Relaxed structures from a DFT study of the reaction Si-O + H2O → Si-OH + H-O of one molecule with one Si-O bond in borosilicate glass with four B to 15 Si (modelled as Si30B8O72)

They can include metastable forms, forms that only their symmetry keeps from distorting, and reference structures, such as a clean host or a free molecule. Many lattices were held, and may come from another functional. Learned potentials proposed many of the starting structures, and made any amorphous part.

A cell of the film with the gas or its products, at a minimum along the reaction's path (8 B, 2 H, 73 O and 30 Si atoms), relaxed in r2SCAN+rVV10:
113
Lattice="11.9836 0.0909 0.2505 0.0905 11.5842 0.0179 0.25 0.0179 11.8101" pbc="T T T"
Si 3.433 8.122 0.21
Si 0.922 1.539 0.278
O 10.611 5.643 0.345
O 9.438 8.536 0.33
Si 1.135 10.113 0.283
Si 10.232 9.936 0.546
O 6.842 7.94 0.663
O 2.418 9.265 0.718
O 1.264 0.045 0.785
B 10.187 2.011 0.758
O 11.72 9.635 1.149
Si 8.316 7.834 1.288
O 1.258 2.599 1.434
O 3.692 7.114 1.463
B 10.009 5.832 1.554
O 8.713 6.302 1.569
O 9.368 10.803 1.613
O 10.178 2.086 2.112
O 3.626 2.81 2.569
O 8.172 3.709 2.746
O 10.684 5.62 2.711
O 8.367 8.619 2.703
Si 2.025 2.918 2.799
O 5.845 4.103 2.95
Si 8.648 10.197 2.954
Si 3.729 7.354 3.068
O 1.651 4.44 3.228
O 7.21 10.87 3.152
O 5.853 1.495 3.273
Si 9.388 2.805 3.308
B 7.143 4.447 3.25
Si 4.982 2.827 3.438
O 3.399 8.89 3.36
O 5.163 6.965 3.702
O 2.517 6.541 3.787
Si 6.069 0.094 4.03
O 1.614 1.927 3.982
B 10.688 5.055 3.957
O 10.429 3.728 4.128
B 2.31 5.227 4.123
O 7.352 5.508 4.09
H 0.742 7.582 4.122
O 9.598 10.343 4.225
O 4.745 10.937 4.163
O 8.838 1.703 4.339
O 2.123 10.927 4.287
O 11.574 0.363 4.382
Si 3.448 10.047 4.461
Si 1.085 0.583 4.662
Si 6.156 6.35 4.83
O 11.972 8.127 4.784
O 4.647 2.968 5.026
O 10.988 5.746 5.085
O 2.77 4.752 5.313
Si 10.587 11.078 5.258
O 6.627 0.251 5.539
B 8.944 1.545 5.697
Si 10.945 7.232 5.701
O 6.845 7.496 5.723
O 9.454 7.852 5.686
O 5.299 5.398 5.814
H 11.957 9.475 5.78
Si 4.183 4.233 5.925
O 3.505 9.4 5.951
O 9.639 0.486 6.198
O 1.078 0.784 6.254
O 11.374 10.096 6.268
Si 8.099 8.143 6.518
O 8.355 2.402 6.568
O 7.771 9.714 6.681
Si 6.798 10.977 6.936
O 11.464 7.144 7.22
O 3.99 3.781 7.447
O 5.337 10.533 7.436
Si 3.854 9.905 7.46
Si 1.411 0.447 7.783
O 2.753 11.004 7.901
O 7.316 0.397 8.019
Si 7.833 1.924 8.034
O 8.3 7.533 8.001
O 1.813 1.874 8.418
O 6.637 2.961 8.357
O 1.547 7.574 8.492
O 3.875 8.674 8.501
O 3.63 6.049 8.615
Si 11.935 7.542 8.699
O 12.174 11.523 8.801
Si 3.717 4.472 8.888
O 6.945 5.544 8.931
Si 3.018 7.449 9.111
O 11.348 8.982 9.145
O 8.942 2.045 9.207
Si 7.751 6.876 9.358
Si 6.501 4.097 9.497
B 2.054 2.513 9.584
O 2.395 3.844 9.559
O 11.493 6.373 9.719
Si 11.833 10.353 9.849
O 4.947 4.164 9.909
O 6.748 7.906 10.107
O 10.098 4.155 10.185
O 8.957 6.504 10.37
Si 8.982 3.021 10.494
O 1.22 10.042 10.473
Si 10.346 5.696 10.608
O 7.506 3.693 10.704
O 3.027 7.409 10.733
O 2.022 1.84 10.763
O 10.666 10.724 10.936
B 6.331 8.208 11.371
O 5.097 8.766 11.555
O 11.598 1.765 11.907
O 9.295 2.248 11.865

A cell of the film after the reaction (8 B, 2 H, 73 O and 30 Si atoms), relaxed in r2SCAN+rVV10:
113
Lattice="11.9836 0.0909 0.2505 0.0905 11.5842 0.0179 0.25 0.0179 11.8101" pbc="T T T"
O 10.7 5.722 0.242
Si 0.905 1.573 0.255
Si 3.476 8.158 0.263
O 9.511 8.569 0.33
Si 1.239 10.151 0.294
O 6.944 7.843 0.621
Si 10.366 9.925 0.564
O 2.572 9.401 0.746
O 1.25 0.091 0.798
B 10.201 2.096 0.782
O 11.857 9.564 1.128
Si 8.398 7.847 1.285
O 1.238 2.673 1.369
B 10.172 5.897 1.486
O 3.617 7.151 1.528
O 8.875 6.348 1.611
O 9.583 10.825 1.657
O 10.249 2.317 2.12
O 10.922 5.669 2.588
O 8.039 3.659 2.743
O 8.367 8.698 2.662
O 3.42 2.746 2.771
Si 1.816 2.91 2.842
Si 8.739 10.254 2.935
O 5.707 3.94 2.998
O 7.378 11.083 3.026
Si 3.622 7.356 3.138
O 5.534 1.296 3.33
Si 9.373 2.953 3.312
O 1.457 4.422 3.292
B 6.99 4.365 3.25
O 3.12 8.845 3.488
Si 4.82 2.704 3.55
O 5.105 7.097 3.73
H 0.373 7.961 3.692
O 1.176 1.903 3.912
B 10.804 5.222 3.885
O 2.528 6.42 3.85
O 7.183 5.476 4.023
Si 6.209 11.547 4.012
O 10.287 3.988 4.143
O 5.09 10.396 4.124
B 2.197 5.148 4.181
O 8.986 1.775 4.332
O 9.566 10.336 4.291
O 2.638 11.297 4.258
Si 3.571 10.009 4.492
O 11.951 11.352 4.487
O 11.812 8.447 4.635
Si 1.197 0.487 4.657
Si 6.056 6.357 4.814
O 11.221 5.949 4.946
O 4.612 2.897 5.15
O 2.64 4.594 5.349
Si 10.65 10.899 5.325
O 6.666 0.214 5.499
Si 11.013 7.416 5.612
B 9.138 1.59 5.677
O 9.421 7.734 5.654
O 5.14 5.42 5.758
O 6.812 7.42 5.752
Si 4.095 4.205 5.956
O 3.471 9.481 6.024
O 9.911 0.569 6.13
O 1.158 0.691 6.249
Si 8.092 8.073 6.491
O 11.007 9.862 6.519
O 8.501 2.381 6.582
O 7.799 9.66 6.629
Si 6.857 10.942 6.896
O 11.598 7.263 7.108
H 10.667 10.082 7.395
O 3.972 3.821 7.5
Si 3.903 9.954 7.519
O 5.405 10.529 7.451
Si 1.489 0.481 7.799
O 7.453 0.34 7.956
Si 7.926 1.881 8.016
O 8.307 7.523 7.998
O 2.869 11.102 8.007
O 6.691 2.883 8.329
O 1.798 1.957 8.377
O 1.604 7.54 8.52
Si 11.998 7.557 8.623
O 3.899 8.718 8.555
O 3.722 6.081 8.74
O 12.252 11.513 8.796
Si 3.748 4.493 8.95
O 6.984 5.475 8.856
O 11.445 9.006 9.134
O 8.993 2 9.231
Si 3.063 7.482 9.172
Si 7.752 6.817 9.326
Si 6.539 4.037 9.452
B 2.047 2.55 9.572
O 2.417 3.871 9.617
O 11.454 6.363 9.559
O 4.999 4.106 9.912
Si 11.96 10.354 9.875
O 6.714 7.801 10.09
O 10.133 4.136 10.181
O 8.959 6.473 10.348
Si 9.014 3.005 10.499
Si 10.372 5.697 10.534
O 1.352 10.062 10.478
O 1.985 1.817 10.715
O 7.537 3.673 10.673
O 3.02 7.483 10.794
O 10.797 10.723 10.959
B 6.381 8.121 11.373
O 5.176 8.709 11.62
O 11.577 1.776 11.907
O 9.291 2.275 11.903

A cell of the film with the gas or its products, at a minimum along the reaction's path (8 B, 2 H, 73 O and 30 Si atoms), relaxed in r2SCAN+rVV10:
113
Lattice="11.9836 0.0909 0.2505 0.0905 11.5842 0.0179 0.25 0.0179 11.8101" pbc="T T T"
Si 3.261 8.283 0.148
Si 0.71 1.698 0.193
O 10.324 5.951 0.225
Si 1.016 10.295 0.168
O 11.09 1.942 0.337
Si 10.097 10.196 0.283
O 8.937 2.824 0.509
O 6.699 7.925 0.482
O 1.118 0.22 0.702
O 2.272 9.445 0.675
O 11.559 9.819 0.918
B 10.108 2.466 1.124
O 1.32 2.811 1.169
Si 8.111 8.192 1.17
O 9.325 11.186 1.328
O 3.513 7.254 1.376
B 9.886 6.156 1.492
O 8.716 6.814 1.764
O 10.326 2.656 2.449
O 7.92 9.226 2.408
O 3.55 2.98 2.506
O 10.634 5.639 2.489
Si 1.934 3.065 2.627
Si 8.722 10.592 2.732
Si 3.652 7.456 2.976
O 5.903 3.982 3.053
O 1.512 4.564 3.084
O 3.393 9.004 3.34
O 5.477 1.382 3.388
Si 4.835 2.841 3.464
O 5.132 7.027 3.486
O 7.735 11.618 3.46
O 8.111 3.402 3.648
B 7.101 4.309 3.643
O 1.399 1.977 3.689
O 2.52 6.603 3.737
O 9.953 10.262 3.702
B 10.741 5.601 3.846
Si 9.688 3.121 3.859
B 2.14 5.335 4.026
O 0.313 11.222 3.958
Si 6.233 0.218 4.186
O 5.402 10.475 4.152
O 2.951 11.441 4.226
O 7.217 5.523 4.26
Si 3.845 10.107 4.408
Si 1.432 0.57 4.462
O 10.434 4.427 4.48
O 11.204 6.683 4.533
Si 5.962 6.449 4.75
O 9.934 1.876 4.837
Si 11.017 10.574 4.858
O 4.407 3.076 5.007
O 2.447 4.799 5.25
O 11.499 9.161 5.477
O 6.576 7.633 5.649
O 4.959 5.58 5.673
Si 10.811 7.713 5.708
O 9.204 7.888 5.69
O 6.491 0.554 5.766
Si 3.898 4.371 5.829
O 3.669 9.512 5.908
O 1.206 0.805 6.039
B 9.814 1.185 6.001
O 10.332 11.469 6.047
Si 7.833 8.259 6.441
O 7.636 9.861 6.479
Si 6.759 11.098 7.029
O 9.286 1.792 7.102
O 11.344 7.156 7.12
O 3.778 3.922 7.345
Si 3.875 9.953 7.455
Si 1.472 0.538 7.6
O 5.35 10.6 7.63
O 2.773 11.071 7.832
O 7.933 7.733 7.957
O 7.463 0.262 8.22
O 1.867 1.982 8.208
O 7.131 2.889 8.21
Si 8.236 1.695 8.314
O 1.535 7.316 8.356
O 3.755 8.673 8.422
O 12.192 11.618 8.547
Si 11.918 7.542 8.572
O 6.897 5.466 8.701
Si 3.727 4.444 8.861
O 3.758 6.048 8.852
O 11.522 9.073 8.927
Si 2.964 7.429 9.086
Si 7.474 6.88 9.235
Si 6.605 3.989 9.291
B 1.92 2.561 9.439
O 2.428 3.824 9.597
O 5.035 3.851 9.607
O 11.307 6.487 9.617
Si 11.872 10.478 9.643
O 8.973 1.851 9.756
O 6.324 7.703 10.014
H 7.492 10.779 10.043
O 9.958 4.263 10.175
O 8.737 6.614 10.207
O 1.208 10.255 10.346
O 1.498 1.846 10.503
Si 10.133 5.85 10.495
O 10.615 10.854 10.621
O 7.417 3.748 10.674
O 2.806 7.59 10.689
Si 8.925 3.143 10.751
O 7.144 10.434 10.882
H 6.293 10.878 10.996
B 6.128 8.256 11.25
O 4.937 8.909 11.502
O 9.472 8.857 11.973

A cell of the film with the gas or its products, at a minimum along the reaction's path (8 B, 2 H, 73 O and 30 Si atoms), relaxed in r2SCAN+rVV10:
113
Lattice="11.9836 0.0909 0.2505 0.0905 11.5842 0.0179 0.25 0.0179 11.8101" pbc="T T T"
Si 0.832 1.638 0.021
O 9.731 8.787 0.409
Si 10.448 10.246 0.445
O 2.656 9.543 0.524
O 9.33 2.52 0.767
H 7.198 3.642 0.849
O 11.384 1.405 0.913
O 1.63 2.647 0.975
Si 8.283 8.291 0.972
O 11.966 10.089 1.026
O 4.47 7.743 1.118
B 9.696 6.074 1.415
O 9.489 11.146 1.428
B 10.377 2.092 1.516
O 8.506 6.773 1.495
O 2.765 6.316 2.324
O 7.898 9.214 2.252
O 3.714 2.57 2.519
Si 2.1 2.8 2.501
O 10.296 5.585 2.525
Si 3.969 7.385 2.601
Si 8.633 10.581 2.712
O 10.456 2.364 2.844
O 1.675 4.294 2.942
O 5.947 3.761 3.208
O 7.517 11.625 3.24
B 2.301 5.454 3.263
O 5.224 6.771 3.414
O 3.418 8.69 3.365
O 1.407 1.763 3.529
Si 4.768 2.774 3.723
O 8.184 3.299 3.74
B 7.123 4.135 3.828
B 10.638 5.586 3.845
O 9.659 10.242 3.9
Si 9.739 3.043 4.123
O 5.293 10.421 4.061
O 2.745 11.124 4.073
O 12.059 11.29 4.205
O 5.433 1.423 4.266
Si 3.777 9.914 4.338
Si 1.326 0.398 4.379
O 11.193 6.69 4.431
Si 6.335 11.622 4.356
O 7.182 5.326 4.487
O 10.468 4.429 4.556
O 2.573 5.748 4.57
Si 5.97 6.385 4.792
O 3.931 3.459 4.926
Si 10.845 10.528 4.949
O 9.843 2.014 5.338
O 6.664 7.661 5.49
O 11.397 9.115 5.505
Si 3.512 4.888 5.561
Si 10.879 7.598 5.739
O 4.882 5.734 5.806
O 6.999 11.462 5.829
O 9.275 7.615 5.891
O 3.66 9.395 5.861
O 1.216 0.656 5.974
O 10.263 11.405 6.19
B 9.813 1.127 6.369
Si 7.85 7.83 6.589
O 2.646 4.663 6.888
O 11.606 7.03 7.062
O 7.75 9.315 7.201
Si 6.913 10.692 7.266
Si 3.887 9.822 7.405
Si 1.471 0.364 7.542
O 9.441 1.547 7.614
O 5.374 10.394 7.62
O 7.693 6.71 7.734
O 2.843 10.995 7.772
O 4.67 3.593 8.054
O 1.768 1.802 8.206
O 7.103 2.606 8.193
O 0.268 11.22 8.232
Si 3.343 4.472 8.332
O 3.673 8.521 8.311
O 7.567 11.594 8.433
Si 8.172 1.46 8.605
Si 11.908 7.31 8.625
O 1.492 7.123 8.695
O 3.792 5.919 8.873
Si 5.978 3.46 8.992
O 11.391 8.817 8.987
Si 3.026 7.31 9.148
B 1.645 2.6 9.301
O 6.612 4.915 9.293
Si 7.317 6.345 9.258
O 2.301 3.792 9.36
O 11.164 6.17 9.493
Si 11.921 10.211 9.62
O 6.329 7.502 9.82
O 8.613 1.7 10.156
O 8.648 6.353 10.177
O 1.308 9.82 10.212
O 5.447 2.727 10.329
O 9.809 3.998 10.315
O 0.858 2.239 10.354
Si 10.042 5.599 10.485
O 3.184 7.576 10.728
O 10.838 10.785 10.71
B 6.368 8.432 10.815
O 5.262 9.246 10.968
H 6.008 2.9 11.105
Si 8.926 2.929 11.162
O 1.893 0.272 11.74
O 7.532 3.627 11.696
Si 4 8.549 11.715
O 7.425 8.527 11.657
Si 1.606 10.294 11.746
O 10.513 5.818 12.019

A cell of the film after the reaction (8 B, 2 H, 73 O and 30 Si atoms), relaxed in r2SCAN+rVV10:
113
Lattice="11.9836 0.0909 0.2505 0.0905 11.5842 0.0179 0.25 0.0179 11.8101" pbc="T T T"
Si 0.918 1.673 0.295
O 6.692 7.991 0.398
O 0.688 0.103 0.519
O 2.411 9.652 0.479
O 11.624 9.493 0.672
O 2.36 2.067 0.913
Si 8.159 8.049 1.039
O 3.793 7.519 1.174
O 9.433 10.989 1.202
B 10.503 2.555 1.324
B 9.938 6.023 1.332
O 11.857 2.575 1.484
O 8.704 6.609 1.515
O 2.191 4.218 2.343
O 8.113 9.021 2.34
Si 2.466 2.615 2.437
O 9.684 2.884 2.357
O 10.732 5.714 2.378
Si 8.752 10.489 2.597
Si 3.594 7.503 2.77
O 3.98 2.276 2.868
O 2.379 6.486 3.043
O 7.588 11.483 3.108
B 2.277 5.162 3.319
O 3.185 8.966 3.307
O 1.464 1.89 3.493
O 4.972 7.055 3.505
O 5.868 3.819 3.588
B 10.723 5.713 3.74
O 9.89 10.383 3.711
Si 9.642 3.23 3.943
O 5.301 10.416 3.912
Si 4.957 2.589 4.1
B 7.03 4.329 4.098
O 0.28 11.199 4.07
O 8.096 3.522 4.265
Si 3.78 10.053 4.329
O 2.905 11.399 4.269
Si 6.495 11.43 4.299
Si 1.413 0.589 4.45
O 10.518 4.524 4.384
O 10.998 6.857 4.41
O 5.825 1.321 4.52
O 7.033 5.636 4.48
O 2.298 4.771 4.622
O 10.116 1.949 4.799
Si 5.71 6.524 4.843
Si 10.919 10.62 4.913
O 4.138 3.082 5.408
O 11.252 9.192 5.575
Si 3.451 4.524 5.707
O 4.613 5.668 5.689
O 6.347 7.717 5.736
Si 10.644 7.702 5.733
O 7.204 10.978 5.677
O 3.734 9.435 5.825
O 9.034 7.737 5.888
O 1.245 0.997 6.006
B 9.787 1.281 5.952
O 10.245 11.553 6.07
Si 7.652 7.792 6.715
O 9.117 1.91 6.955
O 11.361 7.055 7.024
O 2.668 4.508 7.1
Si 6.934 10.635 7.243
Si 3.903 9.932 7.359
Si 1.486 0.544 7.537
O 7.574 9.184 7.532
O 5.345 10.637 7.552
O 2.76 11.033 7.67
O 7.602 6.573 7.774
O 7.571 0.126 8.173
Si 8.229 1.595 8.273
O 1.889 1.892 8.331
O 7.066 2.718 8.336
O 1.552 7.296 8.274
O 3.79 8.638 8.314
O 12.181 11.576 8.394
O 4.605 3.568 8.549
Si 11.931 7.478 8.469
Si 3.294 4.504 8.579
O 11.512 9.015 8.771
O 3.72 6.012 8.953
Si 2.968 7.444 9.025
Si 6.028 3.489 9.291
Si 7.357 6.343 9.356
B 1.717 2.583 9.492
O 11.338 6.445 9.54
Si 11.877 10.418 9.478
O 9.099 1.708 9.63
O 2.228 3.85 9.622
O 6.538 4.984 9.574
O 6.466 7.575 9.918
O 10.236 4.059 9.975
O 8.774 6.295 10.118
O 1.245 10.198 10.142
Si 10.228 5.636 10.364
O 1.075 1.996 10.535
O 10.658 10.758 10.51
O 2.81 7.73 10.608
O 5.824 2.658 10.691
Si 9.429 2.852 10.726
H 4.937 2.49 11.033
B 6.184 8.199 11.091
O 5.065 9.006 11.157
O 8.156 3.57 11.407
H 7.317 3.11 11.581
Si 3.647 8.499 11.755
O 9.457 8.719 11.778
Si 1.239 10.221 11.773
O 10.301 2.181 11.906
O 10.655 5.717 11.915
Si 10.409 10.021 11.937

A cell of the film with the gas or its products, at a minimum along the reaction's path (8 B, 2 H, 73 O and 30 Si atoms), relaxed in r2SCAN+rVV10:
113
Lattice="11.5515 0.1572 -0.0974 0.1577 11.8172 0.1142 -0.0971 0.1138 11.9483" pbc="T T T"
O 3.542 4.414 0.222
B 3.626 5.776 0.283
Si 0.279 3.838 0.429
H 7.876 6.682 0.418
Si 1.145 6.804 0.378
O 7.556 10.123 0.397
B 1.735 10.451 0.431
Si 8.888 11.029 0.441
O 0.406 10.683 0.612
O 7.137 4.604 0.77
O 8.395 0.695 0.908
O 2.644 6.497 0.922
O 5.066 9.657 0.97
O 2.449 9.749 1.36
O 9.898 10.305 1.484
O 0.263 7.502 1.552
B 11.223 10.602 1.641
O 0.354 3.771 2.044
Si 3.896 10.042 1.996
Si 6.942 4.124 2.295
O 3.968 11.64 2.31
Si 7.809 1.146 2.354
O 6.292 0.607 2.479
O 7.75 2.743 2.524
O 5.362 4.03 2.634
O 9.871 6.586 2.924
Si 11.38 7.186 2.954
O 0.238 10.564 2.966
Si 4.865 0.508 3.219
O 2.73 3.997 3.203
O 7.625 5.243 3.22
Si 1.15 4.288 3.363
O 4.117 9.247 3.395
O 8.783 0.484 3.453
O 0.874 5.885 3.536
O 4.276 1.914 3.697
Si 4.206 3.523 3.652
Si 8.989 5.681 3.938
O 11.378 8.409 4.001
Si 11.383 10.002 4.265
O 9.865 4.386 4.357
O 5.193 11.334 4.601
O 0.569 3.569 4.707
B 9.169 11.659 4.745
Si 4.572 9.849 4.843
O 9.954 10.536 4.802
O 4.49 4.086 5.125
B 10.908 4.035 5.179
O 8.583 6.509 5.262
O 0.944 10.208 5.449
O 5.731 8.945 5.504
O 8.451 0.338 5.771
O 3.267 9.967 5.788
B 2.127 10.728 5.849
O 1.987 0.194 6.22
O 6.475 5.249 6.306
O 10.742 3.997 6.529
Si 5.312 4.173 6.505
Si 7.754 6.169 6.619
O 5.985 2.752 6.89
Si 6.481 8.931 6.946
O 7.631 10.049 7.065
O 4.415 0.647 7.166
O 7.24 7.551 7.227
Si 8.254 11.503 7.325
Si 2.833 0.912 7.397
O 2.561 2.508 7.438
O 8.736 5.393 7.633
O 4.251 4.559 7.659
O 1.657 4.967 7.66
Si 5.658 1.466 7.807
Si 10.273 4.93 7.77
O 6.975 0.579 7.937
O 11.193 6.278 7.857
O 5.291 9.142 8.018
Si 2.822 3.957 8.122
B 1.003 6.095 8.063
O 9.535 11.51 8.308
O 1.692 7.164 8.549
O 2.394 0.247 8.802
O 10.465 4.097 9.138
O 1.189 9.737 9.141
O 5.206 1.889 9.297
O 5.43 6.985 9.481
Si 4.969 8.538 9.475
Si 9.877 0.307 9.608
Si 1.842 8.337 9.637
O -0.065 0.181 9.725
O 2.786 3.865 9.728
O 9.381 1.819 9.837
O 3.409 8.648 9.84
Si 1.49 11.213 9.769
Si 9.607 3.347 10.284
O 8.159 4.017 10.41
O 5.728 4.857 10.425
B 5.287 6.139 10.53
O 5.861 9.395 10.501
Si 5.173 1.58 10.882
O 9.407 11.227 10.908
O 1.139 7.892 11.037
O 2.204 11.001 11.219
Si 2.836 3.348 11.251
Si 6.814 4.034 11.272
O 3.713 2.011 11.423
H 7.707 8.029 11.438
O 5.611 11.865 11.361
O 7.618 7.066 11.452
O 6.291 2.526 11.567
O 4.531 6.57 11.613
O 10.346 3.508 11.721
O 1.343 3.016 11.751
Si 5.946 10.345 11.784
O 0.365 5.501 11.894

A cell of the film with the gas or its products, at a minimum along the reaction's path (8 B, 2 H, 73 O and 30 Si atoms), relaxed in r2SCAN+rVV10:
113
Lattice="11.5515 0.1572 -0.0974 0.1577 11.8172 0.1142 -0.0971 0.1138 11.9483" pbc="T T T"
O 3.465 4.721 0.108
B 3.671 6.064 0.223
Si 1.247 7.272 0.159
H 9.7 4.941 0.43
O 10.669 4.956 0.407
B 1.529 10.781 0.397
Si 8.697 10.984 0.432
Si 11.487 3.521 0.487
O 7.311 10.176 0.501
O 0.187 10.946 0.591
O 2.724 6.911 0.741
O 8.294 0.682 0.88
O 7.204 4.674 0.876
O 4.843 9.691 1.06
O 2.262 10.096 1.322
O 0.233 7.558 1.407
O 9.756 10.259 1.427
B 11.053 10.667 1.594
Si 3.683 10.203 2.049
O 0.339 3.216 2.154
Si 7.827 1.126 2.373
Si 6.977 4.121 2.381
O 3.949 11.77 2.409
O 7.798 2.73 2.528
O 6.328 0.595 2.637
O 5.391 3.983 2.681
Si 11.407 7.137 2.793
O 11.656 10.693 2.805
O 9.863 6.626 2.931
O 2.729 3.859 3.13
O 0.823 5.697 3.163
Si 4.891 0.503 3.35
Si 1.131 4.099 3.292
O 7.664 5.2 3.345
O 8.882 0.438 3.386
O 3.738 9.376 3.451
Si 4.206 3.501 3.688
O 4.368 1.911 3.902
O 11.542 8.33 3.902
Si 9.047 5.703 3.987
Si 11.348 9.925 4.195
O 9.967 4.432 4.391
O 9.867 10.364 4.713
O 5.167 11.244 4.667
B 9.155 11.542 4.662
O 0.651 3.622 4.781
Si 4.334 9.859 4.895
O 4.403 4.179 5.126
B 10.987 4.085 5.245
O 8.661 6.488 5.344
O 0.828 10.312 5.393
O 5.369 8.769 5.494
O 8.389 0.231 5.662
O 3.118 10.178 5.907
B 1.945 10.891 5.904
O 6.55 5.084 6.226
O 1.711 0.36 6.29
Si 5.255 4.187 6.497
O 10.801 4.042 6.597
Si 7.747 6.076 6.627
O 7.459 9.909 6.711
Si 6.306 8.799 6.826
O 5.782 2.727 6.949
Si 8.014 11.35 7.138
O 2.435 2.86 7.24
O 7.061 7.422 7.15
O 4.075 0.77 7.306
Si 2.529 1.24 7.389
O 4.25 4.751 7.636
O 6.671 0.396 7.683
O 8.682 5.305 7.705
O 1.719 5.427 7.689
Si 5.456 1.419 7.836
Si 10.217 4.82 7.899
Si 2.757 4.251 8.041
O 5.295 9.156 8.025
O 11.059 6.176 8.168
B 0.831 6.336 8.207
O 9.2 11.241 8.231
O 1.206 7.595 8.554
O 1.93 0.921 8.859
O 1.62 10.14 8.951
O 10.367 3.842 9.189
O 5.244 1.798 9.394
Si 4.994 8.626 9.506
O 9.009 1.621 9.591
O 2.709 4.028 9.63
Si 1.855 8.659 9.557
Si 9.709 11.912 9.605
O 11.309 11.96 9.635
O 5.787 7.219 9.7
O 3.426 8.349 9.702
Si 1.337 11.539 9.731
Si 9.534 2.974 10.281
O 5.948 5.026 10.483
O 5.545 9.748 10.502
O 8.277 3.886 10.699
B 5.501 6.301 10.653
O 9.11 11.1 10.857
Si 5.009 1.707 10.989
O 0.724 6.188 11.104
O 1.229 8.652 11.074
Si 2.702 3.65 11.188
H 11.437 5.893 11.223
O 1.986 11.432 11.218
O 3.559 2.292 11.399
Si 6.847 4.062 11.402
O 5.192 0.223 11.562
O 10.394 2.616 11.637
O 6.138 2.647 11.679
O 1.196 3.417 11.69
O 4.75 6.717 11.732
Si 5.707 10.482 11.911

A cell of the film after the reaction (8 B, 2 H, 73 O and 30 Si atoms), relaxed in r2SCAN+rVV10:
113
Lattice="11.5515 0.1572 -0.0974 0.1577 11.8172 0.1142 -0.0971 0.1138 11.9483" pbc="T T T"
O 3.474 4.326 0.087
O 1.903 6.07 0.178
B 1.652 10.772 0.38
Si 11.519 3.538 0.523
Si 8.817 11.033 0.529
O 10.942 5.042 0.596
O 7.471 10.163 0.644
O 0.319 10.954 0.621
O 8.351 0.723 0.948
O 7.014 4.762 0.851
O 4.962 9.665 0.994
O 2.426 10.164 1.317
O 0.194 7.612 1.459
O 9.898 10.35 1.523
B 11.212 10.703 1.65
Si 3.859 10.239 2.016
O 0.419 3.185 2.182
Si 7.941 1.24 2.43
Si 6.956 4.181 2.354
O 4.176 11.794 2.369
O 7.872 2.846 2.451
O 5.398 3.951 2.73
O 6.471 0.709 2.821
Si 11.382 7.125 2.818
O 0.291 10.527 2.946
O 9.845 6.622 2.966
O 0.819 5.709 3.203
O 2.746 3.904 3.251
Si 1.137 4.11 3.329
O 7.626 5.251 3.345
Si 4.991 0.556 3.416
O 9.04 0.627 3.448
O 3.917 9.399 3.411
Si 4.228 3.516 3.762
O 11.518 8.317 3.928
O 4.352 1.917 3.971
Si 9.012 5.712 4.007
Si 11.412 9.912 4.208
O 9.911 4.441 4.472
O 9.95 10.45 4.671
O 5.215 11.284 4.724
B 9.297 11.66 4.681
O 0.615 3.646 4.813
Si 4.456 9.853 4.885
O 4.504 4.216 5.186
B 10.967 4.124 5.292
O 8.63 6.523 5.355
O 5.533 8.806 5.485
O 0.887 10.181 5.462
O 8.569 0.307 5.72
O 3.196 10.044 5.876
B 2.031 10.772 5.875
O 1.836 0.267 6.181
O 6.646 5.053 6.409
Si 5.354 4.125 6.554
O 10.836 4.123 6.661
Si 7.804 6.127 6.693
O 7.688 9.905 6.673
Si 6.463 8.872 6.82
O 5.881 2.63 6.867
O 2.509 2.724 7.183
O 7.104 7.462 7.215
Si 8.177 11.36 7.153
O 4.179 0.668 7.281
Si 2.626 1.105 7.321
O 1.832 5.29 7.628
O 6.766 0.322 7.666
O 4.34 4.561 7.747
Si 5.554 1.345 7.788
O 8.825 5.506 7.784
Si 2.819 4.075 8.036
Si 10.298 4.884 7.983
O 5.484 9.325 8.014
B 1.076 6.227 8.263
O 11.277 6.169 8.325
O 9.304 11.298 8.31
O 1.996 0.73 8.757
O 1.613 7.373 8.766
O 1.252 10.023 8.973
O 5.354 1.771 9.333
O 10.329 3.914 9.278
Si 5.081 8.76 9.459
O 11.175 0.371 9.607
O 2.612 3.826 9.615
O 5.497 7.195 9.56
Si 1.939 8.704 9.625
O 8.946 1.697 9.672
O 3.51 8.982 9.667
Si 1.283 11.489 9.7
Si 9.735 12.024 9.688
H 10.996 6.966 9.961
Si 9.417 3.085 10.355
B 5.069 6.247 10.429
O 5.718 5.056 10.479
O 5.924 9.574 10.549
O 8.113 3.987 10.632
Si 5.098 1.608 10.919
O 10.93 7.054 10.93
O 9.2 11.164 10.94
Si 2.659 3.287 11.145
O 1.364 8.553 11.142
O 2.041 11.319 11.13
O 3.957 6.572 11.193
O 3.549 1.952 11.255
Si 6.694 4.147 11.378
O 5.591 11.955 11.57
O 6.052 2.686 11.656
O 10.242 2.784 11.733
O 1.154 3.093 11.658
H 10.514 5.659 11.774
B 3.059 5.751 11.812
Si 0.663 7.327 11.945
Si 5.923 10.412 11.91
